Relaxed structures: Fm-3m NiO(100) on P212121 BaGeO3(001)

3 cells of NiO(100) on 2 of BaGeO3(001), with [01-1] along [010]; the film is strained by +4.3% and −2.8% in the plane and −0.3% along its normal. The learned potential PET-MAD placed the film on the substrate, for up to three pairs of terminations. DFT then relaxed up to 6 Å on each side of the interface, with the rest of the substrate held and the rest of the film rigid, and the same atoms of each slab alone.

The interface (12 Ba, 12 Ge, 54 Ni and 90 O atoms), relaxed in r2SCAN+rVV10:
168
Lattice="0 5.7 0 -9.1875 0 0 0 0 50.4" pbc="T T F"
O -8.109 5.239 7.141
O -3.515 5.239 7.141
Ba -5.884 1.008 7.545
Ba -1.291 1.008 7.545
O -8.113 2.298 8.073
O -3.519 2.298 8.073
Ge -8.403 3.985 8.256
Ge -3.809 3.985 8.256
O -5.606 4.011 8.595
O -1.013 4.011 8.595
O -7.906 4.425 9.956
O -3.312 4.425 9.956
Ge -6.128 4.561 10.224
Ge -1.535 4.561 10.224
O -5.834 0.567 10.309
O -1.24 0.567 10.309
Ba -8.19 1.796 11.029
Ba -3.597 1.796 11.029
O -5.782 3.496 11.529
O -1.189 3.496 11.529
O -8.018 0.644 13.403
O -3.424 0.644 13.403
Ba -5.633 4.665 13.879
Ba -1.04 4.665 13.879
O -7.992 3.449 14.533
O -3.398 3.449 14.533
Ge -7.7 1.754 14.682
Ge -3.106 1.754 14.682
O -5.915 1.648 15
O -1.322 1.648 15
O -8.212 1.202 16.324
O -3.618 1.202 16.324
Ge -5.403 1.097 16.642
Ge -0.809 1.097 16.642
O -5.695 5.101 16.791
O -1.101 5.101 16.791
Ba -7.93 3.885 17.445
Ba -3.337 3.885 17.445
O -5.721 2.206 17.922
O -1.127 2.206 17.922
O -8.098 5.015 19.828
O -3.432 4.939 19.944
Ba -5.875 0.928 20.206
Ba -1.301 1.028 20.386
O -7.959 2.255 20.971
O -3.679 2.19 21.075
Ge -8.358 3.926 21.143
Ge -3.8 3.906 21.284
O -0.946 3.901 21.478
O -5.505 4.342 21.682
O -7.863 4.595 22.739
O -3.184 4.25 22.941
O -1.255 0.473 23.134
Ge -1.391 4.453 23.166
Ge -6.162 4.472 23.366
Ba -8.167 1.604 23.819
Ba -3.594 1.627 23.962
O -5.865 0.271 24.147
O -5.947 3.051 24.289
O -0.896 3.321 24.346
Ni -6.225 0.32 26.379
O -7.863 1.773 26.436
Ni -6.237 3.206 26.375
Ni -0.253 3.267 26.388
O -4.653 1.771 26.528
O -7.835 4.659 26.459
Ni -0.19 0.347 26.609
O -1.742 1.763 26.566
O -4.686 4.627 26.587
Ni -3.202 0.326 26.702
Ni -3.196 3.261 26.662
O -1.725 4.675 26.652
O -6.289 0.362 28.526
Ni -7.805 1.792 28.514
O -6.286 3.2 28.521
Ni -7.8 4.623 28.521
O -0.141 0.362 28.614
Ni -4.769 1.78 28.581
Ni -1.673 1.791 28.612
O -0.145 3.205 28.552
Ni -4.775 4.628 28.605
O -3.223 0.358 28.682
O -3.22 3.194 28.658
Ni -1.67 4.628 28.657
Ni -6.29 0.353 30.635
O -7.804 1.779 30.639
Ni -6.288 3.2 30.638
Ni -0.138 3.2 30.645
O -7.804 4.627 30.64
Ni -3.222 0.355 30.687
Ni -0.138 0.355 30.663
O -4.764 1.778 30.661
O -1.675 1.779 30.674
Ni -3.223 3.199 30.682
O -4.762 4.625 30.667
O -1.676 4.624 30.687
O -6.278 0.345 32.723
O -3.216 0.345 32.723
O -0.153 0.345 32.723
Ni -7.81 1.77 32.723
Ni -4.747 1.77 32.723
Ni -1.685 1.77 32.723
O -6.278 3.195 32.723
O -3.216 3.195 32.723
O -0.153 3.195 32.723
Ni -7.81 4.62 32.723
Ni -4.747 4.62 32.723
Ni -1.685 4.62 32.723
Ni -6.278 0.34 34.791
Ni -3.216 0.34 34.791
Ni -0.153 0.34 34.791
O -7.81 1.765 34.791
O -4.747 1.765 34.791
O -1.685 1.765 34.791
Ni -6.278 3.19 34.791
Ni -3.216 3.19 34.791
Ni -0.153 3.19 34.791
O -7.81 4.615 34.791
O -4.747 4.615 34.791
O -1.685 4.615 34.791
O -6.278 0.335 36.859
O -3.216 0.335 36.859
O -0.153 0.335 36.859
Ni -7.81 1.76 36.859
Ni -4.747 1.76 36.859
Ni -1.685 1.76 36.859
O -6.278 3.185 36.859
O -3.216 3.185 36.859
O -0.153 3.185 36.859
Ni -7.81 4.61 36.859
Ni -4.747 4.61 36.859
Ni -1.685 4.61 36.859
O -7.811 1.76 38.94
O -4.748 1.76 38.94
O -1.685 1.76 38.94
O -7.812 4.613 38.94
O -4.749 4.613 38.94
O -1.687 4.613 38.94
Ni -6.28 0.336 38.957
Ni -3.218 0.336 38.957
Ni -0.155 0.336 38.957
Ni -6.28 3.186 38.957
Ni -3.218 3.186 38.957
Ni -0.155 3.186 38.957
O -6.278 0.335 41.032
O -3.216 0.335 41.032
O -0.153 0.335 41.032
Ni -7.811 1.76 41.049
Ni -4.749 1.76 41.049
Ni -1.686 1.76 41.049
O -6.28 3.185 41.03
O -3.217 3.185 41.03
O -0.155 3.185 41.03
Ni -7.811 4.61 41.05
Ni -4.748 4.61 41.05
Ni -1.686 4.61 41.05
Ni -6.282 0.336 43.137
Ni -3.219 0.336 43.137
Ni -0.157 0.336 43.137
Ni -6.282 3.186 43.135
Ni -3.219 3.186 43.135
Ni -0.157 3.186 43.135
O -7.812 1.762 43.151
O -4.75 1.762 43.151
O -1.687 1.762 43.151
O -7.813 4.609 43.152
O -4.75 4.609 43.152
O -1.688 4.609 43.152

The strained slab of Fm-3m NiO(100) alone (54 Ni and 54 O atoms), relaxed in r2SCAN+rVV10:
108
Lattice="0 5.7 0 -9.1875 0 0 0 0 30.24" pbc="T T F"
O -7.808 1.793 6.845
O -4.746 1.794 6.846
O -1.684 1.793 6.845
O -7.809 4.644 6.845
O -4.746 4.643 6.846
O -1.684 4.644 6.845
Ni -6.277 0.372 6.86
Ni -3.215 0.372 6.861
Ni -0.152 0.372 6.861
Ni -6.277 3.223 6.86
Ni -3.215 3.223 6.861
Ni -0.152 3.223 6.861
O -6.277 0.358 8.905
O -3.215 0.358 8.905
O -0.152 0.358 8.905
Ni -7.808 1.785 8.89
Ni -4.746 1.785 8.89
Ni -1.683 1.785 8.89
O -6.277 3.208 8.905
O -3.215 3.208 8.905
O -0.152 3.208 8.905
Ni -7.808 4.635 8.89
Ni -4.746 4.635 8.89
Ni -1.683 4.635 8.89
Ni -6.276 0.359 10.973
Ni -3.214 0.359 10.973
Ni -0.151 0.359 10.973
O -7.808 1.784 10.977
O -4.745 1.784 10.977
O -1.683 1.784 10.976
Ni -6.276 3.209 10.973
Ni -3.214 3.209 10.973
Ni -0.151 3.209 10.973
O -7.807 4.634 10.976
O -4.745 4.634 10.977
O -1.683 4.634 10.976
O -6.275 0.36 13.05
O -3.213 0.36 13.05
O -0.15 0.36 13.05
Ni -7.806 1.785 13.05
Ni -4.744 1.785 13.05
Ni -1.681 1.785 13.05
O -6.275 3.21 13.05
O -3.213 3.21 13.05
O -0.15 3.21 13.05
Ni -7.806 4.635 13.05
Ni -4.744 4.635 13.05
Ni -1.681 4.635 13.05
Ni -6.275 0.355 15.118
Ni -3.213 0.355 15.118
Ni -0.15 0.355 15.118
O -7.806 1.78 15.118
O -4.744 1.78 15.118
O -1.681 1.78 15.118
Ni -6.275 3.205 15.118
Ni -3.213 3.205 15.118
Ni -0.15 3.205 15.118
O -7.806 4.63 15.118
O -4.744 4.63 15.118
O -1.681 4.63 15.118
O -6.275 0.35 17.186
O -3.213 0.35 17.186
O -0.15 0.35 17.186
Ni -7.806 1.775 17.186
Ni -4.744 1.775 17.186
Ni -1.681 1.775 17.186
O -6.275 3.2 17.186
O -3.213 3.2 17.186
O -0.15 3.2 17.186
Ni -7.806 4.625 17.186
Ni -4.744 4.625 17.186
Ni -1.681 4.625 17.186
Ni -6.277 0.351 19.285
Ni -3.215 0.351 19.285
Ni -0.152 0.351 19.285
O -7.807 1.775 19.267
O -4.745 1.775 19.267
O -1.682 1.775 19.267
Ni -6.277 3.201 19.284
Ni -3.214 3.201 19.284
Ni -0.152 3.201 19.284
O -7.808 4.628 19.268
O -4.746 4.628 19.268
O -1.683 4.628 19.268
O -6.275 0.35 21.36
O -3.212 0.35 21.36
O -0.15 0.35 21.36
Ni -7.808 1.775 21.377
Ni -4.745 1.775 21.377
Ni -1.683 1.775 21.377
O -6.276 3.2 21.357
O -3.214 3.2 21.357
O -0.151 3.2 21.357
Ni -7.807 4.625 21.377
Ni -4.745 4.625 21.377
Ni -1.683 4.625 21.377
Ni -6.279 0.35 23.464
Ni -3.216 0.35 23.464
Ni -0.154 0.35 23.464
O -7.809 1.777 23.478
O -4.746 1.777 23.478
O -1.684 1.777 23.478
Ni -6.279 3.2 23.462
Ni -3.216 3.2 23.462
Ni -0.153 3.2 23.462
O -7.81 4.624 23.48
O -4.747 4.624 23.48
O -1.685 4.624 23.48
